Relaxed structures: Pm-3m LuMg(111) on P63/mmc Ru(0001)

1 cell of LuMg(111) on 4 of Ru(0001), with [01-1] along [11-20]; the film is strained by +2.9% and +2.9% in the plane and −0.7% along its normal. The learned potential PET-MAD placed the film on the substrate, for up to three pairs of terminations. DFT then relaxed up to 6 Å on each side of the interface, with the rest of the substrate held and the rest of the film rigid, and the same atoms of each slab alone.

The interface (6 Lu, 6 Mg and 24 Ru atoms), relaxed in r2SCAN+rVV10:
36
Lattice="5.3983 0 0 -2.6992 4.6751 0 0 0 38.4" pbc="T T F"
Ru 0.001 1.557 7.414
Ru 2.7 1.557 7.414
Ru -1.349 3.895 7.414
Ru 1.35 3.895 7.414
Ru 1.35 0.779 9.467
Ru 4.049 0.779 9.467
Ru 0 3.117 9.467
Ru 2.699 3.117 9.467
Ru -0.001 1.557 11.618
Ru 2.699 1.557 11.618
Ru -1.35 3.895 11.618
Ru 1.349 3.895 11.618
Ru 1.339 0.784 13.753
Ru 4.036 0.787 13.758
Ru -0.015 3.122 13.758
Ru 2.692 3.119 13.758
Ru 0.019 1.546 15.865
Ru 2.663 1.548 15.863
Ru -1.361 3.93 15.863
Ru 1.345 3.897 15.863
Ru 4.036 0.829 17.913
Ru -0.051 3.1 17.913
Ru 2.733 3.095 17.921
Ru 1.338 0.783 18.119
Lu 1.351 3.892 20.012
Mg -1.346 2.331 20.28
Lu 1.36 0.768 21.309
Mg 1.363 3.881 22.88
Lu -1.341 2.326 23.516
Mg 1.357 0.768 24.787
Lu 1.357 3.885 25.851
Mg -1.34 2.33 26.789
Lu 1.356 0.769 27.958
Mg 1.363 3.887 29.191
Lu -1.337 2.329 29.829
Mg 1.359 0.775 30.93

The strained slab of Pm-3m LuMg(111) alone (6 Lu and 6 Mg atoms), relaxed in r2SCAN+rVV10:
12
Lattice="5.3983 0 0 -2.6992 4.6751 0 0 0 25.6" pbc="T T F"
Lu 1.326 3.902 7.156
Mg 4.033 2.339 7.988
Lu 1.34 0.778 9.022
Mg 1.342 3.894 10.227
Lu -1.338 2.325 11.178
Mg 1.366 0.764 12.301
Lu 1.366 3.881 13.365
Mg -1.33 2.325 14.302
Lu 1.366 0.765 15.472
Mg 1.372 3.882 16.705
Lu -1.328 2.325 17.343
Mg 1.368 0.771 18.444

The interface (6 Lu, 6 Mg and 24 Ru atoms), relaxed in r2SCAN+rVV10:
36
Lattice="5.3983 0 0 -2.6992 4.6751 0 0 0 38.4" pbc="T T F"
Ru 0.001 1.557 7.382
Ru 2.7 1.557 7.382
Ru -1.349 3.895 7.382
Ru 1.35 3.895 7.382
Ru 1.35 0.779 9.434
Ru 4.049 0.779 9.434
Ru 0 3.117 9.434
Ru 2.699 3.117 9.434
Ru -0.001 1.557 11.586
Ru 2.699 1.557 11.586
Ru -1.35 3.895 11.586
Ru 1.349 3.895 11.586
Ru 1.331 0.779 13.728
Ru 4.042 0.78 13.726
Ru -0.011 3.121 13.721
Ru 2.688 3.128 13.728
Ru -0.01 1.584 15.839
Ru 2.689 1.559 15.816
Ru -1.336 3.885 15.843
Ru 1.32 3.886 15.84
Ru 1.341 0.792 17.883
Ru 4.033 0.784 17.878
Ru 2.681 3.107 17.881
Ru -0.002 3.115 18.038
Mg 2.694 4.663 20.028
Lu 2.698 1.543 20.276
Mg 0.005 3.09 21.554
Lu 2.707 4.635 23.004
Mg 2.701 1.521 23.75
Lu -0.009 3.086 24.925
Mg 2.69 4.644 25.989
Lu 2.686 1.527 27.022
Mg -0.007 3.085 28.063
Lu 2.694 4.646 29.227
Mg 2.693 1.528 30.19
Lu -0.008 3.088 31.116

The strained slab of Pm-3m LuMg(111) alone (6 Lu and 6 Mg atoms), relaxed in r2SCAN+rVV10:
12
Lattice="5.3983 0 0 -2.6992 4.6751 0 0 0 25.6" pbc="T T F"
Mg 2.674 4.634 7.116
Lu 2.682 1.512 8.222
Mg -0.02 3.072 8.838
Lu 2.672 4.633 10.098
Mg 2.67 1.515 11.269
Lu -0.032 3.074 12.249
Mg 2.667 4.632 13.313
Lu 2.663 1.515 14.346
Mg -0.03 3.073 15.388
Lu 2.671 4.634 16.551
Mg 2.669 1.516 17.515
Lu -0.031 3.076 18.44
